Relaxed crystal structures

Ca(ClO2)2 (Ccce), relaxed in r2SCAN+rVV10:
{"group": "Ccce", "origin": 2, "cell": {"a": 5.709, "b": 12.113, "c": 5.67}, "sites": [["Ca", "4a", 0, 0.25, 0.25], ["Cl", "8f", 0, 0.5758, 0.25], ["O", "16i", 0.1619, 0.1498, 0.5909]]}

Ca(ClO2)2 (Ccce), relaxed in r2SCAN:
{"group": "Ccce", "origin": 2, "cell": {"a": 5.738, "b": 12.559, "c": 5.7}, "sites": [["Ca", "4a", 0, 0.25, 0.25], ["Cl", "8f", 0, 0.5816, 0.25], ["O", "16i", 0.1606, 0.1529, 0.591]]}

TaO2(ClO2) (C2/m), relaxed in r2SCAN+rVV10:
{"group": "C2/m", "cell": {"a": 7.647, "b": 7.377, "c": 6.458, "beta": 104.63}, "sites": [["Ta", "4e", 0.25, 0.25, 0], ["Cl", "4i", 0.2523, 0, 0.4106], ["O", "4i", 0.2613, 0, 0.9148], ["O", "4g", 0, 0.2148, 0], ["O", "8j", 0.3311, 0.1745, 0.3234]]}

NbO2(ClO2) (Cm), relaxed in r2SCAN+rVV10:
{"group": "Cm", "cell": {"a": 7.833, "b": 7.35, "c": 6.46, "beta": 105.61}, "sites": [["Nb", "4b", 0.27, 0.2522, 0], ["Cl", "2a", 0.2429, 0, 0.4048], ["Cl", "2a", 0.7343, 0, 0.5785], ["O", "2a", 0.2434, 0, 0.9146], ["O", "2a", 0.7363, 0, 0.0802], ["O", "4b", -0.0011, 0.2218, 0.0054], ["O", "4b", 0.3256, 0.1742, 0.3266], ["O", "4b", 0.6661, 0.1756, 0.674]]}

NbO2(ClO2) (C2), relaxed in r2SCAN+rVV10:
{"group": "C2", "cell": {"a": 7.547, "b": 7.488, "c": 6.498, "beta": 104.12}, "sites": [["Nb", "4c", 0.2493, 0, 0.0175], ["Cl", "4c", 0.2493, 0.2218, 0.5935], ["O", "2a", 0, 0.5084, 0], ["O", "2a", 0, 0.9304, 0], ["O", "4c", 0.1649, 0.0566, 0.6864], ["O", "4c", 0.1735, 0.3995, 0.672], ["O", "4c", 0.2349, 0.2301, 0.0898]]}

VO2(ClO2) (P1), no spin, relaxed in r2SCAN+rVV10:
{"group": "P1", "cell": {"a": 5.012, "b": 5.096, "c": 6.321, "alpha": 98.17, "beta": 98.58, "gamma": 93.41}, "sites": [["V", "1a", 0.016, 0.554, 0], ["V", "1a", 0.5299, 0.0588, -0.0444], ["Cl", "1a", 0.2806, 0.2321, 0.3618], ["Cl", "1a", 0.8013, 0.7575, 0.5857], ["O", "1a", 0.3396, 0.2803, 0.8792], ["O", "1a", 0.7785, 0.7229, 0.0776], ["O", "1a", 0.8558, 0.2, -0.0237], ["O", "1a", 0.2601, 0.7943, -0.0202], ["O", "1a", 0.1951, 0.5021, 0.2931], ["O", "1a", 0.5518, 0.1644, 0.2761], ["O", "1a", 0.534, 0.8501, 0.6638], ["O", "1a", 0.8766, 0.4975, 0.6827]]}

VO2(ClO2) (P1), relaxed in r2SCAN+rVV10:
{"group": "P1", "cell": {"a": 5.012, "b": 5.096, "c": 6.321, "alpha": 98.16, "beta": 98.59, "gamma": 93.4}, "sites": [["V", "1a", 0.016, 0.554, 0], ["V", "1a", 0.5299, 0.0588, -0.0444], ["Cl", "1a", 0.2806, 0.232, 0.3618], ["Cl", "1a", 0.8012, 0.7575, 0.5857], ["O", "1a", 0.3396, 0.2803, 0.8793], ["O", "1a", 0.7785, 0.7229, 0.0775], ["O", "1a", 0.8558, 0.2, -0.0237], ["O", "1a", 0.2601, 0.7942, -0.0202], ["O", "1a", 0.1951, 0.502, 0.2931], ["O", "1a", 0.5517, 0.1643, 0.2762], ["O", "1a", 0.5339, 0.8501, 0.6638], ["O", "1a", 0.8766, 0.4975, 0.6827]]}

TaO2(ClO2) (C2), relaxed in r2SCAN+rVV10:
{"group": "C2", "cell": {"a": 7.641, "b": 7.385, "c": 6.458, "beta": 104.61}, "sites": [["Ta", "4c", 0.2499, 0, 0.0044], ["Cl", "4c", 0.2479, 0.2427, 0.5898], ["O", "2a", 0, 0.5265, 0], ["O", "2a", 0, 0.9565, 0], ["O", "4c", 0.1679, 0.07, 0.6787], ["O", "4c", 0.17, 0.4185, 0.675], ["O", "4c", 0.239, 0.2452, 0.0857]]}

NbO2(ClO2) (Cc), relaxed in r2SCAN+rVV10:
{"group": "Cc", "cell": {"a": 3.908, "b": 12.116, "c": 7.428, "beta": 89.51}, "sites": [["Nb", "4a", 0.04, 0.0151, 0.268], ["Cl", "4a", 0.7896, 0.2014, -0.012], ["O", "4a", 0.502, 0.0236, 0.2523], ["O", "4a", -0.0089, 0.9588, 0.0122], ["O", "4a", 0.0039, 0.1763, 0.1621], ["O", "4a", -0.0067, 0.1564, 0.8187]]}

TaO2(ClO2) (Cc), relaxed in r2SCAN+rVV10:
{"group": "Cc", "cell": {"a": 3.829, "b": 12.165, "c": 7.427, "beta": 89.54}, "sites": [["Ta", "4a", 0.022, 0.0147, 0.261], ["Cl", "4a", 0.8242, 0.2065, -0.0154], ["O", "4a", 0.523, 0.0315, 0.2496], ["O", "4a", 0.0227, 0.9584, 0.0117], ["O", "4a", 0.0384, 0.1769, 0.1585], ["O", "4a", 0.0163, 0.1541, 0.8146]]}

VO2(ClO2) (Cc), relaxed in r2SCAN+rVV10:
{"group": "Cc", "cell": {"a": 3.932, "b": 11.735, "c": 6.939, "beta": 88.86}, "sites": [["V", "4a", 0.028, 0.0088, 0.28], ["Cl", "4a", 0.7478, 0.1962, 1.0053], ["O", "4a", 0.4358, 0.008, 0.2662], ["O", "4a", -0.0629, 0.9647, 1.0156], ["O", "4a", -0.0417, 0.1669, 0.189], ["O", "4a", -0.0427, 0.1584, 0.8204]]}

VO2(ClO2) (Cmc21), relaxed in r2SCAN+rVV10:
{"group": "Cmc2_1", "cell": {"a": 6.232, "b": 14.779, "c": 3.54}, "sites": [["V", "4a", 0, 0.0989, 0.28], ["Cl", "4a", 0, 0.6271, 0.4027], ["O", "4a", 0, 0.2056, 0.3124], ["O", "4a", 0, 0.9363, 0.2552], ["O", "8b", 0.307, 0.0781, 0.2012]]}
